Relaxed crystal structures

Ca2ScO3 (Immm), relaxed in r2SCAN:
{"group": "Immm", "cell": {"a": 3.271, "b": 4.665, "c": 9.931}, "sites": [["Ca", "4i", 0, 0, 0.3322], ["Sc", "2a", 0, 0, 0], ["O", "2d", 0.5, 0, 0.5], ["O", "4j", 0.5, 0, 0.1519]]}

YMg2O3 (Immm), relaxed in r2SCAN:
{"group": "Immm", "cell": {"a": 3.053, "b": 4.564, "c": 9.702}, "sites": [["Mg", "4i", 0, 0, 0.331], ["Y", "2a", 0, 0, 0], ["O", "2d", 0.5, 0, 0.5], ["O", "4j", 0.5, 0, 0.1924]]}

Sr2ScO3 (Immm), relaxed in r2SCAN:
{"group": "Immm", "cell": {"a": 3.385, "b": 4.938, "c": 10.533}, "sites": [["Sr", "4i", 0, 0, 0.3319], ["Sc", "2a", 0, 0, 0], ["O", "2d", 0.5, 0, 0.5], ["O", "4j", 0.5, 0, 0.1381]]}

Ca2YO3 (Immm), relaxed in r2SCAN:
{"group": "Immm", "cell": {"a": 3.38, "b": 4.77, "c": 10.194}, "sites": [["Ca", "4i", 0, 0, 0.3318], ["Y", "2a", 0, 0, 0], ["O", "2d", 0.5, 0, 0.5], ["O", "4j", 0.5, 0, 0.1619]]}

Mg2ScO3 (Immm), relaxed in r2SCAN:
{"group": "Immm", "cell": {"a": 2.967, "b": 4.324, "c": 9.416}, "sites": [["Mg", "4i", 0, 0, 0.3316], ["Sc", "2a", 0, 0, 0], ["O", "2d", 0.5, 0, 0.5], ["O", "4j", 0.5, 0, 0.1819]]}
